Relaxed structures from a DFT study of interstitial H near the interface of Hf0.5Zr0.5O2/SiO2 on Si(001)

They can include metastable forms and reference structures, such as a clean host or a free molecule. Learned potentials proposed many of the starting structures, and made any amorphous part.

A periodic cell (H5Hf17O130Si122Zr16, charge +1), relaxed in r2SCAN:
290
Lattice="10.8885 0 0 0 10.8885 0 1.0861 -0.355 38.0228" pbc="T T T"
O 2.852 2.743 0.121
O 8.324 8.112 0.174
Si 4.034 3.864 0.297
Si 9.448 9.287 0.27
Si 1.605 1.735 0.438
Si 2.004 7.071 0.437
Si 4.107 9.396 0.427
Si 7.206 6.976 0.504
Si 7.509 1.803 0.588
Si 9.181 3.581 0.615
Si 2.837 0.059 1.629
Si 0.233 8.174 1.563
Si 8.481 0.027 1.733
Si 5.674 2.792 1.663
Si 3.036 5.467 1.742
Si 5.639 8.203 1.748
Si 8.315 5.394 1.804
Si 0.107 2.773 1.859
Si 4.276 1.39 2.991
Si 9.784 6.806 3.012
Si 1.534 9.548 3.017
Si 1.562 4.165 3.086
Si 4.352 6.815 3.142
Si 7.033 9.579 3.062
Si 9.79 1.304 3.205
Si 6.931 4.114 3.167
Si 5.633 0.038 4.398
Si 2.932 2.749 4.392
Si 8.354 2.717 4.45
Si 2.917 8.2 4.398
Si 8.405 8.177 4.385
Si 0.262 -0.037 4.511
Si 0.218 5.502 4.453
Si 5.653 5.477 4.547
Si 1.612 1.385 5.806
Si 6.987 1.374 5.794
Si 4.256 4.093 5.814
Si 9.736 4.103 5.787
Si 7.062 6.847 5.821
Si 1.573 6.856 5.795
Si 9.739 9.509 5.808
Si 4.288 9.554 5.777
Si 8.366 0.008 7.127
Si 0.218 2.742 7.146
Si 2.915 5.483 7.148
Si 2.956 0.029 7.175
Si 5.642 2.741 7.151
Si 8.398 5.461 7.178
Si 0.21 8.171 7.176
Si 5.666 8.203 7.152
Si 4.32 1.391 8.538
Si 9.721 1.373 8.49
Si 1.567 4.128 8.507
Si 7.004 4.094 8.512
Si 4.299 6.82 8.507
Si 1.574 9.54 8.514
Si 7.032 9.559 8.519
Si 9.75 6.819 8.552
Si 11.061 -0.009 9.844
Si 5.7 0.038 9.884
Si 8.352 2.719 9.866
Si 2.961 2.796 9.852
Si 5.654 5.458 9.876
Si 11.103 5.456 9.901
Si 2.955 8.191 9.871
Si 8.373 8.19 9.893
Si 1.568 1.392 11.089
Si 9.689 4.096 11.211
Si 1.59 6.833 11.235
Si 6.995 6.828 11.239
Si 4.358 9.548 11.212
Si 7.034 1.371 11.303
Si 4.323 4.117 11.289
Si 9.711 9.55 11.284
Si 2.972 0.097 12.418
Si 11.066 2.667 12.449
Si 2.971 5.527 12.62
Si 8.345 5.473 12.592
Si 5.685 8.195 12.646
Si 11.116 8.187 12.597
Si 8.336 -0.025 12.715
Si 5.685 2.741 12.675
Si 1.535 4.052 13.726
Si 1.675 9.62 13.767
Si 4.287 1.321 13.946
Si 9.793 1.338 13.949
Si 9.739 6.827 13.949
Si 7.02 4.134 14.049
Si 4.26 6.932 14.061
Si 7.005 9.496 14.171
Si 2.634 2.527 15.078
Si 10.947 5.197 15.089
Si 0.567 0.2 15.187
Si 8.739 2.985 15.208
Si 3.286 8.783 15.239
Si 5.856 5.782 15.326
Si 5.099 10.412 15.262
Si 8.243 7.861 15.473
O 1.577 1.406 15.636
O 9.857 4.098 15.707
O 7.065 6.778 15.791
H 0.855 5.828 16.166
O 3.078 3.345 16.413
O 8.186 2.211 16.541
O 11.209 10.263 16.59
H 5.373 -0.042 16.662
O 5.107 5.432 16.735
O 2.496 8.655 16.707
O 8.915 8.126 16.96
Si 1.293 9.369 17.552
O 6.487 3.592 17.918
Si 7.865 2.75 18.029
Si 2.6 3.398 17.956
O 10.03 5.934 17.983
O 1.074 3.991 18.07
Si 5.309 4.677 18.136
Si 9.79 7.525 18.195
O 11.23 8.26 18.248
O 9.231 3.497 18.535
O 2.681 1.914 18.572
Si 10.512 4.52 18.629
O 3.827 4.226 18.654
O 1.98 10.266 18.715
O 7.449 1.545 18.999
O 5.927 5.612 19.312
Si 2.075 0.776 19.523
O 9.006 7.751 19.633
O 0.572 1.288 19.899
O 6.658 10.113 19.995
O 10.759 4.789 20.204
Si 7.532 0.581 20.273
O 9.125 0.274 20.457
Si 6.378 5.232 20.818
O 2.941 0.613 20.879
Si 10.394 1.048 21.059
O 7.837 4.607 21.1
Si 9.215 8.027 21.218
Hf 6.005 8.83 21.314
O 5.304 4.177 21.467
O 6.357 6.702 21.529
O 10.396 8.993 21.553
O 7.085 1.243 21.672
O 3.278 5.778 21.701
Zr 9.749 4.501 21.806
O 10.038 2.434 21.902
O 4.154 8.264 21.948
O 7.871 8.609 22.042
O 9.367 6.637 22.104
O 2.861 3.167 22.19
Si 3.909 4.381 22.221
O 1.556 7.695 22.185
O 11.051 0.311 22.354
Si 3.027 7.198 22.41
O 5.421 10.294 22.598
Hf 3.151 1.065 22.78
Zr 0.693 9.249 23.129
O 11.319 4.818 23.169
Zr 7.603 6.656 23.345
O 2.587 9.996 23.306
Hf 6.592 0.874 23.554
O 4.9 1.955 23.602
O 1.61 1.838 23.772
O 3.86 4.603 23.886
O 6.477 5.027 23.856
Hf 10.445 1.572 23.953
O 8.423 1.989 24.032
O 8.873 4.887 23.961
O 3.344 7.208 24.087
O 5.888 7.624 24.095
Zr 4.446 9.213 24.148
Hf 1.864 3.847 24.2
O 11.479 7.851 24.712
O 10.631 -0.23 24.78
Zr 10.439 6.034 24.772
O 8.732 7.471 24.834
O 6.261 10.165 24.916
Hf 5.054 5.943 25.012
O 3.724 0.338 25.121
Zr 7.534 3.631 25.058
O 10.994 3.099 25.29
O 1.402 5.49 25.506
O 6.587 1.693 25.576
Zr 4.546 2.224 25.764
O 2.706 3.042 25.957
O 5.6 4.043 25.982
Hf 2.148 7.343 26.039
O 3.716 8.771 26.08
O 6.711 6.288 26.373
O 3.772 6.049 26.548
O 8.641 9.753 26.581
O 9.789 6 26.662
Zr 6.842 -0.241 26.79
Hf 8.311 7.588 26.83
Hf 10.543 10.457 26.819
O 1.469 0.802 26.922
O 1.271 9.134 26.924
O 8.004 3.751 26.975
Zr 3.039 10.484 26.957
O 9.943 1.484 27.109
Hf 0.921 2.739 27.176
O 4.723 0.899 27.407
O 6.526 8.806 27.624
Zr 6.505 4.928 27.94
O 1.886 6.872 28.088
O 9.961 7.917 28.117
O 7.293 1.135 28.246
O 10.396 3.926 28.274
O 2.228 3.77 28.402
Hf 8.883 2.512 28.454
O 4.894 3.662 28.503
Zr 3.359 5.476 28.483
O 8.024 6.172 28.618
Hf 9.956 5.867 28.822
O 5.192 6.41 28.912
O 10.608 10.335 28.928
Zr 11.711 8.514 29.048
O 2.776 9.691 28.954
Zr 5.614 1.878 29.257
O 0.907 1.857 29.439
Hf 5.77 8.333 29.445
O 7.292 3.463 29.478
O 5.403 10.458 29.721
O 3.729 1.486 29.96
O 11.076 6.929 30.214
Hf 2.348 2.928 30.256
O 9.252 1.882 30.357
O 2.902 5.145 30.436
O 7.36 8.189 30.467
Hf 3.601 10.356 30.589
Zr 10.868 0.477 30.662
O 9.543 4.683 30.834
O 4.418 8.466 30.989
O 0.904 9.36 30.982
O 5.84 2.498 31.332
Zr 7.917 3.246 31.484
O 1.965 0.865 31.686
O 1.071 3.712 31.701
Si 10.593 4.515 32.037
Si 7.682 8.404 32.032
O 3.507 3.392 32.143
O 7.044 4.952 32.155
Hf 11.132 7.879 32.225
O 9.143 7.839 32.303
O 9.856 0.077 32.373
Zr 2.56 5.244 32.389
O 2.403 7.257 32.36
O 7.432 9.952 32.408
Si 4.834 2.612 32.607
O 7.806 1.713 32.736
O 11.268 5.819 32.715
O 3.226 9.855 32.797
O 6.462 7.596 32.861
Si 8.387 0.239 33.023
O 4.258 1.143 33.015
Hf 4.094 7.997 33.023
Si 2.751 0.493 33.079
O 4.689 5.945 33.056
O 9.809 3.594 33.16
Si 6.353 5.936 33.196
O 5.437 3.349 33.935
O 11.173 8.737 34.014
O 1.907 0.796 34.394
O 8.247 0.055 34.644
O 2.378 5.223 34.609
O 7.174 5.835 34.599
Si 10.008 3.459 34.816
O 3.419 7.628 34.895
H 1.778 4.538 34.964
O 11.609 3.007 35.15
O 8.876 2.47 35.347
O 9.236 7.481 35.318
O 3.496 2.566 35.408
O 9.637 4.929 35.359
Si 1.989 1.94 35.545
Si 5.135 2.825 35.469
Si 10.71 8.192 35.453
O 6.234 1.613 35.602
Si 8.473 6.072 35.568
Si 2.432 6.585 35.616
Si 7.837 1.243 35.661
O 11.797 7.041 35.836
O 5.437 3.838 36.706
O 10.772 9.273 36.685
O 1.875 1.259 36.997
O 2.841 5.936 37.031
O 7.865 5.999 37.065
O 8.165 0.79 37.16
H 5.829 9.606 37.228
H 10.738 3.634 37.296
O 4.103 7.906 37.97

A periodic cell (H5Hf17O130Si122Zr16, charge +1), relaxed in r2SCAN:
290
Lattice="10.8885 0 0 0 10.8885 0 1.0861 -0.355 38.0228" pbc="T T T"
O 2.86 2.722 0.113
O 8.319 8.1 0.183
Si 4.029 3.855 0.311
Si 9.455 9.263 0.276
Si 1.605 1.724 0.443
Si 2.002 7.059 0.438
Si 4.105 9.386 0.434
Si 7.199 6.967 0.512
Si 7.501 1.797 0.582
Si 9.177 3.575 0.614
Si 2.834 0.049 1.637
Si 0.232 8.156 1.575
Si 8.479 0.018 1.723
Si 5.672 2.783 1.672
Si 8.309 5.383 1.811
Si 3.028 5.456 1.75
Si 5.635 8.194 1.757
Si 0.103 2.765 1.859
Si 4.271 1.381 2.998
Si 9.779 6.793 3.02
Si 1.53 9.537 3.023
Si 1.554 4.154 3.093
Si 4.346 6.806 3.149
Si 7.032 9.573 3.062
Si 9.783 1.294 3.201
Si 6.927 4.106 3.176
Si 5.631 0.029 4.402
Si 2.926 2.739 4.398
Si 2.912 8.19 4.406
Si 8.4 8.168 4.389
Si 8.35 2.705 4.454
Si 0.212 5.491 4.462
Si 0.254 10.842 4.513
Si 5.647 5.468 4.555
Si 1.604 1.375 5.81
Si 6.982 1.365 5.8
Si 4.25 4.083 5.821
Si 9.73 4.091 5.794
Si 1.568 6.847 5.803
Si 7.057 6.839 5.826
Si 4.285 9.545 5.782
Si 9.733 9.5 5.814
Si 8.361 -0.001 7.134
Si 2.95 0.02 7.18
Si 0.212 2.731 7.153
Si 5.636 2.732 7.156
Si 2.91 5.473 7.155
Si 8.392 5.451 7.183
Si 0.204 8.162 7.182
Si 5.66 8.194 7.159
Si 4.314 1.382 8.544
Si 9.716 1.363 8.497
Si 1.561 4.118 8.514
Si 6.997 4.085 8.518
Si 4.293 6.811 8.513
Si 1.569 9.531 8.52
Si 7.027 9.55 8.526
Si 9.743 6.81 8.558
Si 5.693 0.029 9.89
Si 11.056 -0.018 9.851
Si 8.346 2.71 9.873
Si 2.955 2.787 9.858
Si 5.648 5.449 9.883
Si 11.097 5.446 9.907
Si 2.949 8.182 9.878
Si 8.367 8.18 9.9
Si 1.561 1.383 11.096
Si 9.682 4.087 11.218
Si 1.583 6.824 11.241
Si 6.988 6.819 11.246
Si 4.352 9.539 11.219
Si 7.027 1.363 11.31
Si 4.317 4.108 11.296
Si 9.705 9.54 11.291
Si 2.966 0.088 12.425
Si 11.06 2.659 12.456
Si 2.964 5.518 12.627
Si 8.338 5.464 12.6
Si 11.109 8.178 12.604
Si 8.329 -0.033 12.721
Si 5.678 2.732 12.682
Si 5.679 8.187 12.653
Si 1.529 4.044 13.734
Si 1.668 9.612 13.774
Si 4.28 1.312 13.954
Si 9.785 1.329 13.956
Si 9.732 6.819 13.957
Si 7.013 4.125 14.057
Si 4.252 6.923 14.069
Si 6.999 9.488 14.178
Si 2.626 2.519 15.085
Si 10.94 5.188 15.097
Si 0.56 0.191 15.193
Si 8.732 2.976 15.217
Si 3.279 8.775 15.247
Si 5.848 5.774 15.334
Si 5.092 10.403 15.269
Si 8.236 7.853 15.48
O 1.569 1.398 15.642
O 9.849 4.089 15.715
O 7.058 6.771 15.797
H 0.848 5.819 16.174
O 3.069 3.336 16.422
O 8.179 2.202 16.55
O 11.201 10.255 16.596
H 5.367 -0.05 16.669
O 5.099 5.425 16.742
O 2.488 8.648 16.715
O 8.908 8.118 16.968
Si 1.285 9.362 17.56
O 6.48 3.586 17.922
Si 7.857 2.743 18.038
Si 2.592 3.39 17.965
O 10.022 5.927 17.992
O 1.066 3.984 18.079
Si 5.302 4.669 18.143
Si 9.782 7.518 18.203
O 11.222 8.253 18.256
O 9.224 3.49 18.543
O 2.671 1.907 18.582
Si 10.504 4.513 18.639
O 3.82 4.218 18.661
O 1.971 10.259 18.724
O 7.439 1.54 19.01
O 5.919 5.603 19.32
Si 2.065 0.768 19.534
O 8.997 7.744 19.641
O 11.451 1.28 19.91
O 6.648 10.107 20.005
O 10.75 4.782 20.213
Si 7.522 0.575 20.284
O 9.115 0.268 20.468
Si 6.369 5.225 20.827
O 2.932 0.605 20.889
Si 10.384 1.04 21.07
O 7.828 4.599 21.109
Si 9.205 8.02 21.227
Hf 5.995 8.823 21.323
O 5.294 4.171 21.475
O 6.349 6.695 21.537
O 10.386 8.986 21.563
O 7.074 1.236 21.683
O 3.267 5.77 21.709
Zr 9.739 4.494 21.816
O 10.028 2.427 21.913
O 4.144 8.256 21.956
O 9.357 6.63 22.112
O 7.861 8.602 22.051
O 2.852 3.158 22.199
Si 3.898 4.373 22.229
O 1.547 7.688 22.194
O 11.039 0.303 22.366
Si 3.017 7.19 22.419
O 5.409 10.287 22.608
Hf 3.143 1.058 22.791
Zr 0.683 9.241 23.14
O 11.31 4.811 23.18
O 2.577 9.989 23.317
Zr 7.593 6.65 23.355
Hf 6.581 0.866 23.566
O 4.89 1.948 23.614
O 1.6 1.83 23.782
O 3.849 4.596 23.894
O 6.466 5.021 23.861
Hf 10.435 1.564 23.965
O 8.412 1.98 24.042
O 8.863 4.88 23.971
O 3.334 7.2 24.096
O 5.878 7.618 24.103
Hf 1.854 3.839 24.211
Zr 4.435 9.205 24.158
O 11.47 7.842 24.721
Zr 10.429 6.026 24.783
O 8.723 7.463 24.844
O 10.62 10.651 24.792
O 6.25 10.156 24.927
Hf 5.043 5.935 25.02
O 3.714 0.332 25.132
Zr 7.522 3.623 25.064
O 10.984 3.091 25.301
O 1.392 5.481 25.517
O 6.576 1.684 25.588
Zr 4.536 2.216 25.78
O 2.696 3.035 25.97
O 5.591 4.036 25.985
Hf 2.138 7.333 26.05
O 3.704 8.763 26.089
O 6.702 6.28 26.378
O 3.763 6.039 26.558
O 8.63 9.744 26.595
O 9.782 5.994 26.673
Zr 6.829 -0.25 26.802
Hf 8.302 7.578 26.841
Hf 10.531 10.45 26.833
O 1.458 0.794 26.933
O 1.257 9.125 26.934
O 7.995 3.743 26.98
Zr 3.026 10.475 26.966
O 9.932 1.477 27.119
Hf 0.911 2.731 27.187
O 4.71 0.888 27.42
O 6.512 8.795 27.631
Zr 6.494 4.919 27.943
O 1.879 6.864 28.101
O 9.95 7.908 28.133
O 7.281 1.127 28.258
O 10.386 3.918 28.285
O 2.216 3.76 28.419
Hf 8.871 2.504 28.463
O 4.884 3.645 28.497
Zr 3.347 5.465 28.494
O 8.013 6.163 28.623
Hf 9.946 5.859 28.837
O 5.183 6.394 28.917
O 10.594 10.329 28.942
O 2.761 9.684 28.961
Zr 11.7 8.508 29.059
Zr 5.602 1.874 29.267
O 0.899 1.844 29.452
O 7.279 3.458 29.484
Hf 5.757 8.319 29.452
O 5.392 10.444 29.732
O 3.721 1.478 29.978
O 11.076 6.919 30.226
Hf 2.335 2.916 30.274
O 9.244 1.883 30.365
O 2.913 5.123 30.453
O 7.35 8.178 30.468
Hf 3.591 10.342 30.596
Zr 10.855 0.474 30.678
O 9.526 4.693 30.838
O 4.397 8.445 30.988
O 0.892 9.358 30.994
O 5.81 2.529 31.339
Zr 7.901 3.251 31.49
O 1.959 0.864 31.707
O 1.041 3.712 31.696
Si 7.677 8.405 32.03
Si 10.566 4.513 32.05
O 3.467 3.379 32.186
O 7.048 4.958 32.167
Hf 11.124 7.876 32.235
O 9.137 7.839 32.302
O 9.841 0.096 32.396
Zr 2.516 5.234 32.396
O 2.384 7.247 32.392
O 7.426 9.954 32.393
Si 4.815 2.619 32.622
O 7.766 1.71 32.727
O 11.251 5.811 32.737
O 3.237 9.853 32.791
O 6.463 7.606 32.87
Si 8.362 0.246 33.026
O 4.264 1.145 33.042
O 4.696 5.951 33.049
Hf 4.09 7.985 33.033
Si 2.761 0.487 33.09
O 9.766 3.59 33.157
Si 6.352 5.946 33.2
O 5.408 3.355 33.959
O 11.154 8.75 34.014
O 1.946 0.773 34.423
O 8.19 0.063 34.646
O 2.493 5.184 34.613
O 7.159 5.841 34.611
Si 9.952 3.437 34.82
O 3.42 7.649 34.91
H 2.864 4.393 35.054
O 11.489 2.882 35.162
O 8.754 2.505 35.33
O 9.235 7.468 35.328
O 3.402 2.696 35.412
O 9.613 4.914 35.367
Si 10.716 8.163 35.444
Si 5.093 2.829 35.487
O 6.148 1.586 35.627
Si 1.919 1.939 35.551
Si 8.462 6.062 35.577
Si 2.448 6.564 35.601
Si 7.768 1.247 35.663
O 11.8 6.986 35.753
O 5.413 3.845 36.714
O 10.808 9.222 36.692
O 1.884 1.246 37.002
O 2.844 5.93 37.027
O 7.851 5.996 37.075
O 8.126 0.799 37.157
H 5.827 9.596 37.235
H 10.735 3.642 37.3
O 4.101 7.895 37.98

A periodic cell (H5Hf17O130Si122Zr16, charge -1), relaxed in r2SCAN:
290
Lattice="10.8885 0 0 0 10.8885 0 1.0861 -0.355 38.0228" pbc="T T T"
O 2.909 2.634 0.139
Si 4.068 3.774 0.236
O 8.353 8.071 0.218
Si 1.632 1.625 0.333
Si 9.48 9.245 0.262
Si 2.038 7.032 0.374
Si 4.148 9.361 0.434
Si 7.562 1.777 0.548
Si 7.224 6.935 0.493
Si 9.217 3.553 0.566
Si 0.275 8.129 1.538
Si 2.859 0.015 1.623
Si 5.708 2.735 1.633
Si 8.511 -0.007 1.711
Si 3.067 5.408 1.673
Si 0.155 2.713 1.77
Si 8.341 5.344 1.782
Si 5.67 8.159 1.751
Si 4.309 1.34 2.969
Si 1.59 4.11 3.022
Si 9.816 6.762 2.981
Si 1.566 9.496 3.003
Si 7.068 9.544 3.046
Si 6.958 4.062 3.141
Si 4.366 6.753 3.107
Si 9.832 1.28 3.16
Si 5.663 -0.004 4.382
Si 2.96 2.71 4.354
Si 8.389 2.674 4.422
Si 0.253 5.447 4.41
Si 2.944 8.144 4.377
Si 8.44 8.135 4.361
Si 5.677 5.429 4.518
Si 0.288 10.816 4.479
Si 1.64 1.347 5.776
Si 7.019 1.334 5.773
Si 4.279 4.05 5.79
Si 9.768 4.063 5.759
Si 1.596 6.804 5.77
Si 7.087 6.805 5.792
Si 4.316 9.507 5.754
Si 9.768 9.474 5.785
Si 2.982 -0.011 7.149
Si 8.394 -0.031 7.11
Si 0.247 2.702 7.123
Si 5.669 2.702 7.128
Si 2.941 5.441 7.129
Si 5.694 8.161 7.131
Si 8.426 5.422 7.152
Si 0.237 8.13 7.151
Si 9.748 1.336 8.472
Si 4.344 1.353 8.517
Si 1.591 4.088 8.491
Si 7.029 4.058 8.491
Si 4.323 6.782 8.488
Si 9.773 6.783 8.531
Si 1.599 9.502 8.492
Si 7.057 9.521 8.502
Si 11.088 -0.045 9.828
Si 8.377 2.684 9.849
Si 2.985 2.758 9.837
Si 5.723 0.002 9.868
Si 5.679 5.421 9.859
Si 11.126 5.42 9.884
Si 2.98 8.157 9.854
Si 8.397 8.153 9.879
Si 1.589 1.357 11.079
Si 9.71 4.063 11.2
Si 1.613 6.8 11.219
Si 7.016 6.793 11.226
Si 4.379 9.517 11.199
Si 7.055 1.339 11.289
Si 4.346 4.083 11.275
Si 9.735 9.516 11.269
Si 2.993 0.066 12.412
Si 11.087 2.636 12.441
Si 8.364 5.44 12.585
Si 2.994 5.497 12.609
Si 5.705 8.164 12.633
Si 11.139 8.155 12.585
Si 8.359 -0.056 12.701
Si 5.707 2.711 12.665
Si 1.556 4.025 13.718
Si 1.692 9.591 13.762
Si 4.306 1.297 13.941
Si 9.807 1.31 13.943
Si 9.758 6.798 13.94
Si 7.036 4.105 14.048
Si 4.277 6.908 14.055
Si 7.027 9.465 14.158
Si 2.652 2.507 15.079
Si 10.966 5.169 15.082
Si 0.583 0.172 15.179
Si 8.752 2.955 15.212
Si 3.304 8.764 15.24
Si 5.87 5.759 15.326
Si 5.123 10.386 15.251
Si 8.267 7.835 15.467
O 1.596 1.379 15.62
O 9.874 4.07 15.692
O 7.089 6.751 15.78
H 0.871 5.799 16.16
O 3.078 3.322 16.419
O 8.204 2.189 16.549
O 11.228 10.246 16.586
H 5.403 -0.071 16.651
O 5.112 5.427 16.731
O 2.522 8.656 16.712
O 8.939 8.111 16.948
Si 1.314 9.366 17.563
O 6.509 3.601 17.885
Si 7.877 2.747 18.036
Si 2.606 3.385 17.969
O 10.043 5.928 17.981
O 1.085 3.992 18.078
Si 5.326 4.675 18.139
Si 9.805 7.52 18.201
O 11.251 8.246 18.238
O 9.248 3.492 18.525
O 2.678 1.905 18.586
O 3.845 4.212 18.646
Si 10.523 4.52 18.652
O 1.989 10.268 18.723
O 7.433 1.556 19.007
O 5.941 5.61 19.307
Si 2.078 0.772 19.558
O 9.018 7.77 19.622
O 0.571 1.276 19.915
O 6.641 10.129 20.011
O 10.762 4.797 20.216
Si 7.522 0.593 20.291
O 9.119 0.295 20.447
Si 6.393 5.259 20.828
O 2.945 0.617 20.904
Si 10.382 1.062 21.078
O 7.847 4.614 21.081
Si 9.224 8.054 21.216
Hf 5.999 8.865 21.365
O 5.31 4.214 21.472
O 6.383 6.738 21.511
O 10.424 9.004 21.53
O 7.086 1.26 21.684
O 3.282 5.803 21.706
Zr 9.749 4.52 21.839
O 10.037 2.459 21.896
O 4.141 8.287 21.899
O 7.892 8.652 22.042
O 9.362 6.66 22.088
O 2.884 3.183 22.196
Si 3.916 4.41 22.238
O 1.554 7.707 22.203
O 11.01 0.32 22.377
Si 3.032 7.227 22.416
O 5.386 10.349 22.618
Hf 3.179 1.085 22.82
Zr 0.691 9.267 23.149
O 11.326 4.839 23.17
O 2.579 10.012 23.315
Zr 7.615 6.708 23.366
Hf 6.595 0.909 23.585
O 4.918 2.009 23.619
O 1.609 1.853 23.758
O 6.484 5.083 23.842
O 3.857 4.644 23.893
Hf 10.447 1.588 23.991
O 8.428 2.021 24.028
O 8.882 4.927 23.954
O 3.363 7.253 24.087
O 5.891 7.685 24.061
Hf 1.865 3.864 24.218
Zr 4.438 9.264 24.189
O 11.494 7.88 24.729
O 10.636 -0.218 24.791
Zr 10.452 6.069 24.789
O 8.749 7.518 24.834
O 6.276 10.201 24.923
Hf 5.054 5.988 25.021
O 3.739 0.37 25.105
Zr 7.53 3.672 25.059
O 11.008 3.119 25.295
O 1.416 5.517 25.506
O 6.6 1.732 25.584
Zr 4.557 2.26 25.797
O 5.605 4.084 25.95
O 2.715 3.056 25.951
Hf 2.172 7.356 26.078
O 3.73 8.807 26.102
O 6.716 6.337 26.35
O 3.789 6.079 26.56
O 8.639 9.786 26.59
O 9.796 6.039 26.656
Zr 6.84 -0.204 26.819
Hf 10.544 10.478 26.846
O 1.476 0.82 26.898
Hf 8.317 7.632 26.852
O 1.292 9.159 26.941
O 8.01 3.804 26.957
Zr 3.036 10.509 27.005
O 9.939 1.506 27.107
Hf 0.936 2.759 27.221
O 4.739 0.911 27.4
O 6.514 8.852 27.64
Zr 6.506 4.978 27.939
O 1.92 6.914 28.11
O 9.973 7.961 28.109
O 7.304 1.178 28.243
O 10.402 3.97 28.241
O 2.249 3.8 28.388
Hf 8.892 2.556 28.466
O 4.912 3.698 28.451
Zr 3.372 5.498 28.571
O 8.028 6.231 28.592
Hf 9.959 5.897 28.836
O 5.213 6.456 28.925
O 10.625 10.37 28.921
O 2.791 9.782 28.991
Zr 0.841 8.55 29.068
Zr 5.616 1.923 29.268
O 0.903 1.911 29.38
O 7.298 3.517 29.457
Hf 5.742 8.398 29.478
O 5.424 10.542 29.755
O 3.718 1.561 29.923
O 11.085 6.955 30.195
O 9.27 1.935 30.345
Hf 2.328 2.986 30.288
O 2.915 5.098 30.458
O 7.35 8.225 30.455
Zr 10.893 0.523 30.657
O 9.524 4.747 30.745
Hf 3.624 10.453 30.665
O 4.401 8.548 31.008
O 11.769 9.384 30.977
O 5.82 2.569 31.292
Zr 7.893 3.29 31.503
O 1.943 0.902 31.653
O 0.993 3.713 31.705
Si 10.524 4.553 31.995
Si 7.675 8.414 32.029
O 7.027 5.003 32.143
O 3.471 3.374 32.191
Hf 11.13 7.891 32.23
O 9.858 0.08 32.315
O 2.356 7.232 32.33
O 9.137 7.848 32.278
O 7.434 9.959 32.409
Si 4.82 2.587 32.586
Zr 2.481 5.188 32.573
O 7.774 1.687 32.659
O 11.183 5.84 32.701
O 4.261 1.063 32.8
O 6.456 7.628 32.849
O 3.105 9.872 32.826
Si 8.402 0.247 32.985
O 9.61 3.669 33.047
Si 2.694 0.547 33.11
O 4.674 5.983 33.054
Hf 3.987 8.005 33.057
Si 6.32 5.981 33.186
O 5.528 3.239 33.898
O 11.156 8.718 34.024
O 1.895 0.982 34.377
O 2.388 5.221 34.521
O 8.357 0.08 34.608
O 7.109 5.881 34.608
Si 9.852 3.444 34.73
O 3.341 7.648 34.909
O 11.258 2.755 34.995
O 3.652 2.306 35.327
O 8.571 2.621 35.26
O 9.567 4.943 35.286
O 9.198 7.497 35.337
Si 5.189 2.681 35.427
Si 8.434 6.077 35.542
Si 2.388 6.477 35.542
Si 10.705 8.144 35.454
Si 7.84 1.227 35.621
O 6.224 1.424 35.602
Si 1.964 2.141 35.66
O 11.762 6.977 35.835
H 1.963 3.365 36.495
O 5.523 3.71 36.671
O 10.779 9.226 36.693
O 1.976 0.999 36.931
O 2.859 5.921 36.99
O 8.275 0.788 37.107
O 7.855 5.993 37.063
H 10.705 3.617 37.233
H 5.893 9.586 37.256
O 4.159 7.867 37.973
